Relaxed crystal structures

Tc3CO (P-3m1), relaxed in PBEsol:
{"group": "P-3m1", "cell": {"a": 2.801, "c": 17.303}, "sites": [["Tc", "2d", "1/3", "2/3", 0.0623], ["C", "2d", "2/3", "1/3", 0.1393], ["Tc", "2d", "1/3", "2/3", 0.2218], ["Tc", "2d", "2/3", "1/3", 0.3423], ["O", "2d", "1/3", "2/3", 0.4103]]}

ReTc3O (P-3m1), relaxed in r2SCAN:
{"group": "P-3m1", "cell": {"a": 2.755, "c": 20.535}, "sites": [["Re", "2d", "1/3", "2/3", 0.0553], ["Tc", "2d", "2/3", "1/3", 0.1618], ["Tc", "2d", "1/3", "2/3", 0.2697], ["Tc", "2d", "2/3", "1/3", 0.3746], ["O", "2d", "1/3", "2/3", 0.4329]]}

Tc3RuO (P-3m1), relaxed in r2SCAN:
{"group": "P-3m1", "cell": {"a": 2.75, "c": 20.234}, "sites": [["Tc", "2d", "1/3", "2/3", 0.0551], ["Ru", "2d", "2/3", "1/3", 0.159], ["Tc", "2d", "1/3", "2/3", 0.2669], ["Tc", "2d", "2/3", "1/3", 0.373], ["O", "2d", "1/3", "2/3", 0.4322]]}

TcRu3O (P-3m1), relaxed in r2SCAN:
{"group": "P-3m1", "cell": {"a": 2.727, "c": 20.135}, "sites": [["Ru", "2d", "1/3", "2/3", 0.0525], ["Ru", "2d", "2/3", "1/3", 0.1569], ["Ru", "2d", "1/3", "2/3", 0.2661], ["Tc", "2d", "2/3", "1/3", 0.3708], ["O", "2d", "1/3", "2/3", 0.4312]]}

Tc3RuO (P-3m1), no spin, relaxed in r2SCAN:
{"group": "P-3m1", "cell": {"a": 2.744, "c": 20.367}, "sites": [["Tc", "2d", "1/3", "2/3", 0.0565], ["Tc", "2d", "2/3", "1/3", 0.1592], ["Ru", "2d", "1/3", "2/3", 0.2698], ["Tc", "2d", "2/3", "1/3", 0.3727], ["O", "2d", "1/3", "2/3", 0.4321]]}

Mo3ON (P-3m1), relaxed in r2SCAN:
{"group": "P-3m1", "cell": {"a": 2.844, "c": 17.7}, "sites": [["Mo", "2d", "1/3", "2/3", 0.0647], ["N", "2d", "2/3", "1/3", 0.1455], ["Mo", "2d", "1/3", "2/3", 0.2234], ["Mo", "2d", "2/3", "1/3", 0.3571], ["O", "2d", "1/3", "2/3", 0.4236]]}

Re3RuO (P-3m1), relaxed in r2SCAN:
{"group": "P-3m1", "cell": {"a": 2.77, "c": 20.406}, "sites": [["Re", "2d", "1/3", "2/3", 0.0558], ["Ru", "2d", "2/3", "1/3", 0.1593], ["Re", "2d", "1/3", "2/3", 0.2668], ["Re", "2d", "2/3", "1/3", 0.3724], ["O", "2d", "1/3", "2/3", 0.4323]]}

ReTc3O (P-3m1), relaxed in r2SCAN:
{"group": "P-3m1", "cell": {"a": 2.764, "c": 40.807}, "sites": [["Tc", "2d", "1/3", "2/3", 0.0262], ["Tc", "2d", "2/3", "1/3", 0.0803], ["Tc", "2d", "1/3", "2/3", 0.1329], ["Tc", "2d", "2/3", "1/3", 0.187], ["Tc", "2d", "1/3", "2/3", 0.24], ["Re", "2d", "2/3", "1/3", 0.2944], ["Tc", "2d", "1/3", "2/3", 0.3477], ["O", "2d", "2/3", "1/3", 0.377], ["O", "2d", "1/3", "2/3", 0.4437], ["Re", "2d", "2/3", "1/3", 0.4739]]}

ReO (P-3m1), no spin, relaxed in r2SCAN:
{"group": "P-3m1", "cell": {"a": 2.844, "c": 7.147}, "sites": [["Re", "2d", "1/3", "2/3", 0.1439], ["O", "2d", "2/3", "1/3", 0.3111]]}
